Relaxed point defects in NaLiAl3SbTe4 (Pm)

Each is one defect in a periodic cell, named by the atoms that it adds and removes. Nearby atoms may have rearranged, and its site needn't be the most stable one. Unless it was free, the lattice is the bulk crystal's, which may come from another functional.

Na in place of one Sb atom (Al24Li8Na9Sb7Te32, charge -3, atomic moments summing to 0.3 μB), loosely relaxed in r2SCAN+rVV10:
80
Lattice="0.0167 8.5048 -7.148 0.0167 -8.5048 -7.148 -19.962 0 -0.058" pbc="T T T"
Te -16.519 0.023 -13.633
Li -9.497 0.014 -11.693
Al -5.385 -2.144 -11.593
Al -5.401 2.095 -11.595
Al -13.477 -1.774 -11.464
Na -0.726 -0.01 -11.36
Al -13.394 1.914 -11.444
Al -15.14 0.134 -11.108
Te -18.619 2.275 -11.119
Te -18.699 -2.376 -10.994
Te -6.798 -0.029 -10.838
Sb -14.535 -4.205 -10.695
Te -2.972 -2.151 -10.682
Te -10.891 -2.075 -10.722
Te -2.99 2.081 -10.682
Te -10.821 2.152 -10.711
Sb -14.537 4.26 -10.677
Na -16.256 -2.024 -9.301
Al -14.505 0.258 -8.54
Al -10.712 -6.31 -8.132
Li -6.752 -4.265 -8.084
Al -2.933 -2.154 -8.071
Al -10.813 -2.042 -8.119
Li -6.758 -0.01 -8.091
Al -2.927 2.118 -8.076
Na -18.9 2.154 -8.128
Al -10.751 2.171 -8.106
Li -6.723 4.25 -8.09
Al -2.893 6.343 -8.055
Al -10.742 6.415 -8.134
Al -2.913 -6.402 -8.037
Al -14.343 -4.236 -7.981
Al -14.412 4.342 -7.993
Na -19.084 -2.155 -7.83
Na -18.664 -6.56 -7.47
Na -18.618 6.573 -7.481
Te -1.531 -4.269 -7.25
Te -9.387 -4.158 -7.301
Te -9.379 0.047 -7.273
Te -1.518 -0.015 -7.289
Te -1.477 4.216 -7.303
Te -9.353 4.295 -7.302
Sb -13.279 -1.914 -7.172
Te -5.343 -6.399 -7.085
Te -16.853 -4.202 -7.133
Te -5.357 -2.137 -7.1
Te -16.93 0.063 -7.137
Te -5.348 2.109 -7.094
Sb -13.193 2.153 -7.102
Te -16.883 4.181 -7.128
Te -5.316 6.365 -7.085
Sb -13.081 -6.329 -7.032
Sb -13.115 6.428 -7.035
Li -9.503 -4.247 -4.567
Li -9.469 0.022 -4.555
Li -9.515 4.352 -4.569
Al -17.045 -4.261 -4.496
Al -5.42 -2.154 -4.465
Al -13.326 -2.096 -4.479
Al -16.984 -0.007 -4.548
Al -5.433 2.108 -4.46
Al -17.07 4.198 -4.522
Al -13.293 2.149 -4.432
Na -0.807 -0.029 -4.17
Na -0.871 -4.211 -4.073
Na -0.911 4.092 -4.135
Te -6.808 -4.276 -3.692
Te -18.386 -2.079 -3.661
Te -6.805 -0.027 -3.688
Te -6.811 4.238 -3.69
Te -10.813 -2.098 -3.609
Te -18.392 2.038 -3.622
Te -10.777 2.172 -3.604
Te -3.018 -2.133 -3.515
Sb -14.563 0.03 -3.47
Te -3.036 2.044 -3.496
Li -6.745 -0.022 -0.936
Al -14.436 0.052 -0.783
Te -9.375 0.045 -0.155
Te -1.476 -0.027 -0.175

Na in place of one Al atom (Al23Li8Na9Sb8Te32, charge -2), relaxed in r2SCAN+rVV10:
80
Lattice="0.0167 8.5048 -7.148 0.0167 -8.5048 -7.148 -19.962 0 -0.058" pbc="T T T"
Na -17.202 0.007 -11.728
Li -9.423 0.001 -11.65
Al -5.395 -2.116 -11.571
Al -5.395 2.116 -11.572
Al -13.212 -2.075 -11.456
Al -13.213 2.078 -11.456
Na -0.786 0.002 -11.324
Te -18.724 -2.397 -10.878
Te -18.726 2.405 -10.879
Te -6.784 0 -10.789
Te -10.687 -2.168 -10.681
Te -2.986 -2.12 -10.675
Te -2.986 2.123 -10.676
Te -10.688 2.169 -10.68
Sb -14.561 -4.229 -10.601
Sb -14.523 0.001 -10.593
Sb -14.562 4.233 -10.602
Li -6.705 -4.259 -8.051
Al -10.671 -2.141 -8.069
Al -2.909 -2.128 -8.075
Li -6.708 0 -8.052
Al -10.671 2.143 -8.068
Al -2.909 2.13 -8.076
Li -6.704 4.258 -8.051
Al -10.734 -6.387 -8.035
Al -2.93 -6.391 -8.014
Al -14.344 0.002 -7.976
Al -10.734 6.388 -8.035
Al -2.931 6.393 -8.013
Na -18.919 -6.296 -7.89
Al -14.417 -4.271 -7.927
Al -14.417 4.275 -7.927
Na -18.918 6.3 -7.892
Na -18.869 -2.121 -7.836
Na -18.868 2.127 -7.838
Te -1.517 -4.255 -7.281
Te -1.482 0.002 -7.308
Te -1.517 4.257 -7.282
Te -9.334 -4.272 -7.222
Te -9.337 0 -7.227
Te -9.333 4.274 -7.222
Te -5.353 -6.39 -7.055
Te -16.86 -4.245 -7.078
Te -5.324 -2.127 -7.076
Te -16.808 0.004 -7.132
Te -5.323 2.127 -7.076
Te -16.859 4.25 -7.077
Te -5.353 6.39 -7.055
Sb -13.166 -6.417 -7.008
Sb -13.1 -2.145 -7.039
Sb -13.1 2.149 -7.039
Sb -13.165 6.42 -7.008
Al -17.072 -4.274 -4.483
Li -9.386 -4.214 -4.501
Al -16.935 0.003 -4.537
Li -9.453 0.001 -4.499
Li -9.385 4.214 -4.502
Al -17.071 4.28 -4.482
Al -13.248 -2.16 -4.374
Al -5.406 -2.12 -4.445
Al -5.405 2.12 -4.445
Al -13.248 2.164 -4.374
Na -0.967 -4.142 -4.192
Na -0.859 0.002 -4.201
Na -0.965 4.149 -4.195
Te -18.44 -2.065 -3.863
Te -18.44 2.071 -3.862
Te -6.801 0.001 -3.672
Te -6.765 -4.244 -3.641
Te -6.765 4.243 -3.641
Te -10.765 -2.133 -3.504
Te -3.022 -2.073 -3.472
Sb -14.485 0.002 -3.5
Te -10.765 2.135 -3.503
Te -3.021 2.078 -3.473
Li -6.737 0 -0.928
Al -14.564 0.001 -0.818
Te -17.019 0.002 -0.313
Te -9.361 0.001 -0.083
Te -1.501 0.001 -0.127

Na in place of one Al atom (Al23Li8Na9Sb8Te32, charge -1, atomic moments summing to 0.6 μB), relaxed in r2SCAN+rVV10:
80
Lattice="0.0167 8.5048 -7.148 0.0167 -8.5048 -7.148 -19.962 0 -0.058" pbc="T T T"
Al -5.435 -2.113 -11.568
Li -9.42 0.001 -11.645
Al -5.435 2.115 -11.569
Al -13.185 -2.076 -11.475
Na -17.301 0.003 -11.451
Al -13.185 2.079 -11.475
Na -0.831 0.003 -11.1
Te -6.808 0.001 -10.759
Te -10.684 -2.177 -10.683
Te -3.024 -2.128 -10.694
Te -3.023 2.135 -10.693
Te -10.684 2.179 -10.683
Sb -14.549 -4.222 -10.608
Te -18.745 -2.444 -10.648
Sb -14.507 0.002 -10.647
Te -18.75 2.452 -10.647
Sb -14.55 4.226 -10.608
Na -19.155 -6.444 -8.204
Na -19.164 6.437 -8.21
Al -10.677 -6.399 -8.058
Al -10.709 -2.161 -8.07
Al -2.885 -2.123 -8.101
Al -2.886 2.126 -8.1
Al -10.709 2.163 -8.071
Al -10.676 6.4 -8.059
Al -2.953 -6.394 -7.98
Li -6.689 -4.226 -8.048
Al -14.317 0.001 -8.034
Li -6.728 0.001 -8.008
Li -6.69 4.229 -8.05
Al -2.953 6.397 -7.978
Al -14.43 -4.312 -7.938
Al -14.429 4.315 -7.938
Na -18.729 -2.362 -7.571
Na -18.734 2.366 -7.571
Te -1.389 0.002 -7.466
Te -1.51 -4.265 -7.291
Te -16.808 0.004 -7.284
Te -1.514 4.268 -7.283
Te -9.339 -4.264 -7.226
Te -9.409 0.002 -7.227
Te -9.338 4.265 -7.225
Te -5.382 -6.383 -7.052
Te -5.284 -2.115 -7.067
Te -5.285 2.118 -7.068
Te -5.382 6.385 -7.052
Sb -13.107 -6.415 -7.028
Te -16.855 -4.759 -7.031
Sb -13.156 -2.166 -7.035
Sb -13.156 2.169 -7.036
Te -16.855 4.762 -7.031
Sb -13.105 6.417 -7.028
Al -16.889 0.003 -4.695
Li -9.368 -4.209 -4.506
Li -9.426 0 -4.506
Li -9.368 4.21 -4.505
Al -17.066 -4.377 -4.428
Al -13.242 -2.16 -4.365
Al -5.376 -2.119 -4.44
Na -0.919 0.002 -4.42
Al -5.375 2.121 -4.441
Al -13.241 2.164 -4.366
Al -17.064 4.382 -4.427
Na -1.019 -4.187 -4.225
Na -1.016 4.195 -4.211
Te -18.398 -2.073 -4.064
Te -18.397 2.079 -4.06
Te -6.78 0.001 -3.688
Te -6.764 -4.225 -3.636
Te -6.763 4.226 -3.634
Te -10.759 -2.128 -3.523
Sb -14.506 0.003 -3.518
Te -10.758 2.128 -3.523
Te -2.996 -2.056 -3.441
Te -2.995 2.06 -3.442
Li -6.707 0.001 -0.961
Al -14.474 0 -0.841
Te -16.963 -0.009 -0.122
Te -9.319 0.001 -0.084
Te -1.539 0.002 -0.009

Li in place of one Te atom (Al24Li9Na8Sb8Te31, charge +1), relaxed in r2SCAN+rVV10:
80
Lattice="0.0167 8.5048 -7.148 0.0167 -8.5048 -7.148 -19.962 0 -0.058" pbc="T T T"
Te -9.389 0.01 -14.261
Te -16.869 0.059 -14.193
Li -8.289 -1.868 -12.41
Al -5.417 2.203 -11.661
Al -5.332 -2.042 -11.6
Al -16.91 0.068 -11.607
Al -13.272 -2.101 -11.454
Na -0.882 0.046 -11.359
Li -9.9 0.44 -11.396
Al -12.833 2.174 -10.989
Te -6.821 0.063 -10.855
Te -18.401 2.163 -10.869
Te -18.355 -2.049 -10.793
Te -10.724 -2.104 -10.73
Te -3.031 2.138 -10.689
Te -2.966 -2.088 -10.639
Sb -14.49 -4.26 -10.483
Sb -14.469 0.072 -10.501
Sb -14.487 4.256 -10.508
Al -11.115 2.18 -8.607
Li -6.733 -4.173 -8.157
Al -2.97 -6.307 -8.088
Al -10.732 -2.076 -8.069
Li -6.797 0.063 -8.094
Al -2.973 2.179 -8.083
Li -6.79 4.31 -8.085
Al -10.786 6.41 -8.06
Al -2.966 6.441 -8.101
Al -10.737 -6.31 -7.978
Al -2.945 -2.054 -8.029
Al -14.384 -4.274 -7.762
Al -14.545 0.016 -7.834
Na -18.985 2.167 -7.805
Al -14.581 4.308 -7.841
Na -18.987 6.468 -7.775
Na -18.978 -6.322 -7.668
Na -18.998 -2.108 -7.727
Te -9.539 0.217 -7.544
Te -9.54 4.155 -7.467
Te -1.532 -4.2 -7.282
Te -1.52 0.078 -7.286
Te -1.536 4.315 -7.345
Te -9.347 -4.186 -7.213
Te -5.394 -6.312 -7.133
Te -16.875 -4.206 -7.057
Te -5.387 -2.055 -7.119
Te -5.396 2.187 -7.132
Te -5.384 6.449 -7.089
Sb -13.157 -2.071 -6.975
Te -16.983 0.032 -6.991
Sb -13.254 2.176 -7.005
Te -17.01 4.315 -6.973
Sb -13.205 6.402 -6.981
Sb -13.035 -6.332 -6.689
Li -9.495 0.011 -4.749
Li -9.607 4.064 -4.669
Al -16.94 -4.249 -4.474
Li -9.423 -4.222 -4.481
Al -5.475 -2.045 -4.495
Al -5.483 2.188 -4.516
Al -16.997 0.043 -4.396
Al -16.98 4.283 -4.377
Al -13.287 -2.076 -4.287
Al -13.236 2.149 -4.326
Na -0.89 4.274 -4.228
Na -0.955 -4.198 -4.135
Na -0.958 0.075 -4.147
Te -6.886 4.377 -3.779
Te -6.807 -4.203 -3.676
Te -18.395 -2.129 -3.682
Te -6.892 0.072 -3.739
Te -18.443 2.165 -3.615
Te -10.78 -2.12 -3.534
Te -3.076 -2.059 -3.547
Te -3.092 2.218 -3.54
Te -10.776 2.041 -3.435
Sb -14.544 0.075 -3.338
Li -6.784 0.067 -0.985
Al -14.415 0.12 -0.62
Te -1.554 0.06 -0.191

Li in place of one Te atom (Al24Li9Na8Sb8Te31, charge +3), relaxed in r2SCAN+rVV10:
80
Lattice="0.0167 8.5048 -7.148 0.0167 -8.5048 -7.148 -19.962 0 -0.058" pbc="T T T"
Te -16.921 0.002 -14.265
Al -17.04 0 -11.68
Al -5.38 -2.156 -11.621
Al -5.383 2.151 -11.623
Al -13.341 -2.136 -11.423
Na -0.98 0.009 -11.403
Al -13.34 2.134 -11.423
Te -6.82 -0.003 -11.078
Te -18.49 -2.112 -10.941
Te -18.487 2.114 -10.941
Te -10.84 -2.18 -10.67
Te -10.838 2.173 -10.672
Sb -14.639 -4.269 -10.567
Te -3.019 -2.144 -10.624
Sb -14.631 -0.001 -10.562
Te -3.024 2.149 -10.625
Sb -14.639 4.267 -10.566
Li -9.379 -0.003 -10.269
Li -6.683 -0.007 -8.275
Al -11.095 -5.759 -8.185
Al -11.093 5.755 -8.184
Li -6.691 -4.223 -8.128
Al -10.801 -2.1 -8.05
Al -10.801 2.096 -8.053
Li -6.69 4.213 -8.131
Al -2.872 -6.249 -8.035
Al -2.984 -2.093 -8.019
Al -2.987 2.092 -8.022
Al -2.872 6.251 -8.036
Al -14.589 -4.239 -7.892
Na -19.046 -2.073 -7.891
Al -14.552 -0.001 -7.885
Na -19.045 2.075 -7.892
Al -14.589 4.237 -7.891
Na -19.009 -6.388 -7.742
Na -19.009 6.395 -7.743
Te -9.361 -0.002 -7.282
Te -1.49 4.179 -7.257
Te -9.35 -4.171 -7.201
Te -1.489 -4.181 -7.249
Te -1.55 0.001 -7.246
Te -9.348 4.165 -7.201
Te -5.312 -6.328 -7.117
Te -17.028 -4.2 -7.092
Te -5.413 -2.093 -7.065
Te -17.002 0.002 -7.085
Te -5.416 2.082 -7.066
Te -17.029 4.206 -7.092
Te -5.31 6.317 -7.114
Sb -13.283 -6.387 -6.962
Sb -13.227 -2.132 -7.013
Sb -13.227 2.13 -7.013
Sb -13.281 6.384 -6.961
Al -17.092 -4.234 -4.504
Li -9.482 -4.225 -4.472
Al -17.104 0.002 -4.5
Li -9.347 -0.003 -4.491
Al -5.493 2.17 -4.45
Al -17.092 4.238 -4.504
Li -9.481 4.22 -4.47
Al -5.491 -2.173 -4.449
Al -13.351 -2.13 -4.347
Al -13.351 2.128 -4.348
Na -0.911 -4.253 -4.151
Na -0.92 0.008 -4.169
Na -0.911 4.26 -4.167
Te -6.855 -4.286 -3.693
Te -18.503 -2.121 -3.686
Te -18.502 2.125 -3.685
Te -6.853 4.284 -3.691
Te -10.839 -2.086 -3.475
Te -3.064 -2.143 -3.511
Sb -14.647 -0.001 -3.478
Te -6.785 -0.003 -3.48
Te -10.839 2.08 -3.476
Te -3.066 2.154 -3.511
Li -4.283 0.006 -2.208
Al -14.532 -0.002 -0.836
Li -6.818 -0.009 -0.545
Te -1.56 0.001 -0.226

Li in place of one Te atom (Al24Li9Na8Sb8Te31, charge -1), relaxed in r2SCAN+rVV10:
80
Lattice="0.0167 8.5048 -7.148 0.0167 -8.5048 -7.148 -19.962 0 -0.058" pbc="T T T"
Te -16.923 0.044 -14.287
Li -8.517 -1.736 -12.431
Al -16.928 0.061 -11.684
Al -5.359 -2.103 -11.489
Al -13.295 -2.008 -11.532
Al -5.476 2.152 -11.546
Na -0.898 0.053 -11.378
Al -12.737 2.199 -11.428
Li -10.238 0.743 -11.238
Te -18.416 -2.085 -10.954
Te -18.445 2.172 -10.953
Te -6.857 -0.013 -10.782
Sb -14.503 -4.212 -10.673
Te -6.81 -4.199 -10.723
Sb -14.484 0.185 -10.656
Sb -14.49 4.2 -10.66
Te -2.96 -2.096 -10.57
Te -10.78 -1.914 -10.612
Te -3.066 2.117 -10.597
Al -10.395 2.305 -8.636
Al -2.968 -6.34 -8.019
Al -10.871 -6.236 -8.048
Al -14.465 -4.177 -7.984
Al -2.938 -2.101 -7.959
Li -6.781 -0.02 -8.008
Al -14.362 0.157 -7.979
Al -2.984 2.149 -7.992
Al -14.401 4.27 -7.982
Li -6.759 4.329 -8.042
Al -2.951 6.413 -8.025
Al -10.745 6.484 -7.99
Li -6.844 -4.231 -7.949
Al -10.695 -2.017 -7.945
Na -18.928 6.399 -7.881
Na -18.943 -6.316 -7.848
Na -18.953 -2.026 -7.837
Na -18.937 2.161 -7.833
Te -1.51 4.28 -7.288
Te -16.936 -4.174 -7.159
Te -1.498 -4.24 -7.248
Te -1.516 0.043 -7.219
Te -16.854 0.073 -7.175
Te -9.363 0.079 -7.162
Sb -12.89 2.236 -7.204
Te -16.882 4.284 -7.159
Te -9.504 -8.327 -7.087
Te -9.484 -4.219 -7.068
Sb -13.186 -2.04 -7.054
Sb -13.216 6.47 -7.063
Te -5.375 -6.355 -7.03
Sb -13.268 -6.289 -6.999
Te -5.362 -2.121 -7.018
Te -5.406 2.155 -7.029
Te -9.307 4.52 -7.024
Te -5.338 6.422 -6.984
Al -16.948 -4.231 -4.559
Al -16.976 0.044 -4.591
Al -16.967 4.302 -4.571
Li -9.491 -0.126 -4.482
Al -13.208 2.183 -4.527
Al -13.297 -2.111 -4.362
Al -5.522 -2.147 -4.386
Al -5.498 2.135 -4.396
Li -9.575 4.258 -4.325
Na -0.909 4.256 -4.186
Li -9.956 -4.781 -4.12
Na -0.961 -4.239 -4.133
Na -0.965 0.02 -4.094
Te -18.445 -2.082 -3.84
Te -18.429 2.171 -3.81
Te -6.948 -4.275 -3.646
Te -6.853 0.005 -3.58
Te -10.804 -2.281 -3.463
Te -3.096 -2.128 -3.472
Sb -14.545 0.084 -3.528
Te -10.781 2.059 -3.495
Te -3.079 2.173 -3.473
Li -6.847 0.037 -0.827
Al -14.495 0.111 -0.841
Te -1.507 0.035 -0.179

Li in place of one Te atom (Al24Li9Na8Sb8Te31, charge -3), relaxed in r2SCAN+rVV10:
80
Lattice="0.0167 8.5048 -7.148 0.0167 -8.5048 -7.148 -19.962 0 -0.058" pbc="T T T"
Te -16.835 0.029 -14.279
Li -9.619 0.009 -12.44
Al -16.987 0.031 -11.695
Al -5.744 1.993 -11.702
Al -5.536 -2.154 -11.623
Al -13.288 -2.111 -11.515
Al -13.268 2.143 -11.525
Na -1.05 0.041 -11.42
Te -18.462 -2.092 -10.996
Te -18.491 2.155 -10.979
Te -3.219 2.202 -10.898
Te -7.046 -0.144 -10.813
Te -10.763 2.066 -10.75
Te -3.126 -2.063 -10.679
Te -10.791 -2.046 -10.737
Te -6.906 4.187 -10.732
Sb -14.55 -4.258 -10.57
Sb -14.583 0.025 -10.563
Sb -14.558 4.278 -10.583
Al -3.064 2.079 -8.23
Li -6.84 -4.303 -8.102
Al -10.725 -2.084 -8.103
Al -2.812 -2.145 -8.08
Al -10.677 2.086 -8.117
Li -6.732 -0.236 -8.049
Li -6.761 4.122 -7.974
Al -14.417 -4.271 -7.872
Na -18.809 -1.932 -7.908
Al -14.443 0.033 -7.876
Na -18.964 2.196 -7.884
Al -14.372 4.311 -7.894
Al -2.846 6.248 -7.921
Na -19.016 -6.42 -7.771
Al -10.324 -6.639 -7.671
Na -18.999 6.396 -7.697
Al -10.313 6.641 -7.694
Te -1.016 -3.957 -7.598
Te -1.517 0.079 -7.417
Te -1.547 4.059 -7.264
Al -3.259 -6.08 -7.213
Te -9.396 -4.084 -7.19
Te -9.377 -0.012 -7.226
Te -9.38 4.112 -7.202
Te -6.148 -6.712 -7.11
Te -16.908 -4.21 -7.11
Te -16.867 4.291 -7.099
Te -5.338 6.311 -7.11
Sb -13.022 -6.345 -7.025
Te -5.22 -2.359 -7.031
Sb -13.146 -2.101 -7.006
Te -16.899 0.133 -7.034
Te -5.379 1.958 -7.048
Sb -13.101 2.147 -7.014
Sb -13.01 6.411 -7.019
Al -17.015 -4.199 -4.515
Na -1.065 -4.157 -4.522
Li -9.558 -4.145 -4.472
Li -9.596 -0.004 -4.509
Li -9.586 4.18 -4.489
Al -16.999 4.263 -4.506
Al -5.504 -2.263 -4.408
Al -17.008 0.017 -4.442
Al -5.465 2.096 -4.378
Al -13.194 -2.102 -4.295
Al -13.169 2.135 -4.299
Na -1.202 0.223 -4.185
Na -1.119 4.187 -3.914
Te -18.489 -2.098 -3.721
Te -18.484 2.148 -3.742
Te -6.911 4.218 -3.711
Te -6.882 -0.097 -3.619
Te -3.103 -2.087 -3.41
Sb -14.555 0.022 -3.421
Te -10.799 -2.081 -3.289
Te -10.776 2.097 -3.292
Te -3.292 2.186 -3.035
Li -4.696 0.083 -1.744
Li -8.114 -0.066 -0.806
Al -14.363 0.035 -0.726
Te -1.465 -0.141 -0.185

Li in place of one Te atom (Al24Li9Na8Sb8Te31, charge +2, atomic moments summing to 0.3 μB), relaxed in r2SCAN+rVV10:
80
Lattice="0.0167 8.5048 -7.148 0.0167 -8.5048 -7.148 -19.962 0 -0.058" pbc="T T T"
Te -16.913 -0.011 -14.255
Al -17.017 -0.013 -11.673
Al -5.397 -2.147 -11.619
Al -5.396 2.147 -11.621
Al -13.322 -2.167 -11.401
Na -0.951 -0.006 -11.404
Al -13.349 2.116 -11.441
Te -6.808 0.001 -11.019
Te -18.469 -2.128 -10.931
Te -18.481 2.095 -10.919
Te -10.807 -2.185 -10.684
Te -10.849 2.176 -10.655
Te -3.015 -2.155 -10.646
Te -3.015 2.148 -10.649
Sb -14.647 4.253 -10.569
Sb -14.589 -4.309 -10.508
Sb -14.618 -0.025 -10.548
Li -9.397 0.007 -10.22
Al -11.422 -5.123 -8.482
Li -6.713 0.003 -8.221
Al -11.118 5.774 -8.173
Li -6.728 -4.21 -8.141
Li -6.716 4.234 -8.136
Al -2.89 -6.251 -8.028
Al -10.783 -2.178 -8.036
Al -2.976 -2.094 -8.04
Al -10.806 2.111 -8.045
Al -2.978 2.099 -8.044
Al -2.896 6.254 -8.029
Na -19.027 -2.057 -7.888
Al -14.541 -0.04 -7.876
Na -19.026 2.07 -7.869
Al -14.598 4.218 -7.899
Al -14.542 -4.35 -7.815
Na -18.98 -6.394 -7.725
Na -18.983 6.376 -7.722
Te -1.49 -4.183 -7.262
Te -9.384 0.005 -7.292
Te -1.549 0.005 -7.254
Te -1.501 4.189 -7.25
Te -9.312 -4.185 -7.211
Te -9.36 4.194 -7.197
Te -5.333 -6.332 -7.122
Te -17.032 -4.188 -7.085
Te -5.398 -2.098 -7.084
Te -5.404 2.108 -7.086
Te -17.024 4.19 -7.051
Te -5.342 6.358 -7.121
Sb -13.226 -2.166 -6.994
Te -16.99 0.001 -7.047
Sb -13.239 2.113 -7.027
Sb -13.151 -6.439 -6.939
Sb -13.312 6.363 -6.945
Al -17.094 -4.242 -4.506
Li -9.522 -4.231 -4.526
Al -5.483 -2.187 -4.472
Al -17.077 -0.006 -4.463
Li -9.364 -0.023 -4.526
Al -5.483 2.187 -4.471
Li -9.549 4.137 -4.481
Al -17.036 4.217 -4.46
Al -13.283 2.113 -4.363
Al -13.368 -2.125 -4.334
Na -0.877 -4.258 -4.159
Na -0.909 -0.002 -4.154
Na -0.87 4.251 -4.148
Te -6.862 -4.283 -3.702
Te -18.502 -2.126 -3.663
Te -18.495 2.116 -3.667
Te -6.866 4.281 -3.713
Te -3.062 -2.154 -3.509
Te -10.852 -2.102 -3.468
Te -6.778 -0.002 -3.539
Te -10.822 1.994 -3.454
Te -3.062 2.151 -3.509
Sb -14.629 0.016 -3.446
Li -4.293 0.001 -2.215
Al -14.5 0.039 -0.797
Li -6.873 0.024 -0.676
Te -1.57 -0.002 -0.229

Li in place of one Sb atom (Al24Li9Na8Sb7Te32, charge +2), relaxed in r2SCAN+rVV10:
80
Lattice="0.0167 8.5048 -7.148 0.0167 -8.5048 -7.148 -19.962 0 -0.058" pbc="T T T"
Al -12.893 -2.564 -11.778
Al -16.329 0.41 -11.782
Li -9.37 0.096 -11.658
Al -5.356 -2.055 -11.62
Al -13.87 1.717 -11.569
Al -5.349 2.199 -11.607
Na -0.789 0.062 -11.327
Te -18.276 2.201 -11.058
Te -17.841 -1.76 -10.787
Te -6.729 0.075 -10.828
Te -10.615 -2.176 -10.748
Te -2.94 -2.03 -10.678
Te -11.278 1.884 -10.744
Te -2.941 2.161 -10.662
Sb -14.611 4.168 -10.676
Sb -14.523 -4.239 -10.598
Li -16.08 -1.969 -8.643
Al -10.752 2.016 -8.197
Al -10.636 6.299 -8.164
Al -2.908 -6.31 -8.063
Li -6.664 -4.2 -8.085
Al -10.642 -2.221 -8.105
Al -2.905 -2.037 -8.083
Li -6.644 0.056 -8.104
Al -2.913 2.228 -8.069
Na -19.112 2.284 -8.054
Li -6.633 4.292 -8.136
Al -2.926 6.459 -8.072
Al -10.64 -6.461 -8.023
Al -14.579 4.243 -8.007
Na -19.04 6.529 -7.966
Al -14.453 -4.388 -7.906
Na -19.037 -6.353 -7.761
Na -19.126 -1.994 -7.662
Te -9.35 4.123 -7.401
Te -1.446 -4.17 -7.348
Te -9.371 -0.055 -7.336
Te -1.448 0.101 -7.324
Te -1.458 4.349 -7.309
Te -16.857 -8.44 -7.196
Te -9.347 -4.32 -7.189
Te -16.941 -4.17 -7.192
Te -16.888 0.235 -7.195
Te -17.011 4.355 -7.165
Sb -13.139 6.351 -7.217
Te -9.327 8.401 -7.241
Te -5.303 -6.316 -7.082
Sb -13.121 -2.23 -7.112
Te -5.304 -2.067 -7.096
Te -5.309 2.183 -7.082
Te -5.324 6.428 -7.093
Sb -13.132 -6.477 -7.045
Sb -13.087 2.294 -6.98
Al -14.36 0.059 -6.752
Li -9.302 4.129 -4.652
Al -17.037 -4.076 -4.558
Li -9.355 -0.035 -4.597
Al -17.049 0.146 -4.559
Al -16.948 4.408 -4.581
Al -5.415 -2.073 -4.471
Al -5.399 2.189 -4.459
Li -9.532 -4.536 -4.427
Al -13.163 -2.314 -4.416
Na -0.99 -4.19 -4.257
Al -13.139 2.156 -4.314
Na -1.016 0.1 -4.24
Na -0.956 4.298 -4.2
Te -18.498 -1.962 -3.898
Te -6.796 -4.212 -3.711
Sb -14.519 -0.067 -3.657
Te -6.774 0.06 -3.687
Te -18.357 2.295 -3.719
Te -6.751 4.326 -3.674
Te -10.698 -2.198 -3.631
Te -3.013 -2.067 -3.517
Te -10.699 2.07 -3.495
Te -3.003 2.208 -3.506
Li -6.663 0.06 -0.95
Al -14.477 0.012 -0.937
Te -1.49 0.067 -0.144

Li in place of one Sb atom (Al24Li9Na8Sb7Te32, charge +4), loosely relaxed in r2SCAN+rVV10:
80
Lattice="0.0167 8.5048 -7.148 0.0167 -8.5048 -7.148 -19.962 0 -0.058" pbc="T T T"
Te -9.236 -0.035 -14.288
Te -1.524 0.018 -14.256
Al -17.014 0.033 -11.58
Al -13.042 -2.167 -11.546
Al -5.365 -2.121 -11.512
Li -9.278 0.058 -11.542
Al -5.402 2.133 -11.535
Na -0.953 0.018 -11.178
Te -18.417 -2.147 -10.989
Al -13.195 2.124 -10.907
Te -10.595 -2.152 -10.734
Sb -14.477 -0.095 -10.674
Te -6.725 0.002 -10.707
Te -18.345 2.123 -10.709
Te -2.991 2.126 -10.663
Sb -14.48 4.34 -10.674
Te -6.726 4.265 -10.714
Te -2.973 -2.123 -10.573
Sb -14.616 -4.05 -10.5
Te -10.709 2.124 -10.494
Na -19.521 -6.368 -8.358
Al -9.986 -6.384 -8.279
Al -10.565 -2.155 -8.143
Al -2.835 2.13 -8.091
Al -10.565 6.399 -8.146
Li -6.54 -4.18 -8.026
Al -15.313 -2.917 -8.048
Al -2.902 -2.135 -7.987
Al -14.134 0.019 -7.951
Li -6.57 0.067 -7.999
Al -14.145 4.225 -7.952
Li -6.567 4.198 -8.005
Al -2.901 6.398 -7.987
Al -15.317 7.168 -8.042
Al -2.982 -6.375 -7.906
Na -19.195 -2.332 -7.856
Na -19.201 6.592 -7.881
Al -10.596 2.122 -7.839
Na -18.885 2.122 -7.593
Te -16.68 -0.388 -7.405
Te -1.33 0.001 -7.429
Te -1.328 4.258 -7.434
Te -16.689 4.645 -7.405
Te -9.286 -0.056 -7.188
Te -9.285 4.3 -7.191
Te -17.034 -8.246 -7.062
Te -17.033 -4.519 -7.076
Te -1.544 -4.262 -7.108
Te -9.255 -4.228 -7.142
Te -5.401 -6.378 -7.007
Sb -12.989 -2.207 -7.044
Te -5.284 -2.065 -6.983
Te -5.169 2.133 -6.979
Te -5.281 6.324 -6.977
Sb -12.993 6.449 -7.049
Sb -13.088 2.125 -6.774
Al -16.88 -0.197 -4.762
Al -16.884 4.444 -4.759
Li -9.24 0.049 -4.487
Li -9.239 4.207 -4.489
Al -17.032 -4.295 -4.446
Li -9.295 -4.314 -4.395
Al -13.06 -2.094 -4.392
Al -5.382 -2.116 -4.369
Na -1.104 -0.047 -4.403
Al -5.265 2.135 -4.366
Na -1.101 4.308 -4.411
Te -18.167 2.121 -4.182
Na -0.969 -4.273 -4.029
Al -13.387 2.123 -4.004
Te -18.434 -2.114 -3.859
Te -10.608 -2.103 -3.589
Te -6.695 0.049 -3.581
Te -6.696 4.219 -3.581
Te -10.813 2.127 -3.543
Te -2.989 -2.13 -3.426
Te -2.884 2.133 -3.356
Sb -14.635 -0.208 -3.347
Li -16.149 2.113 -1.862
Li -6.558 -0.07 -0.88
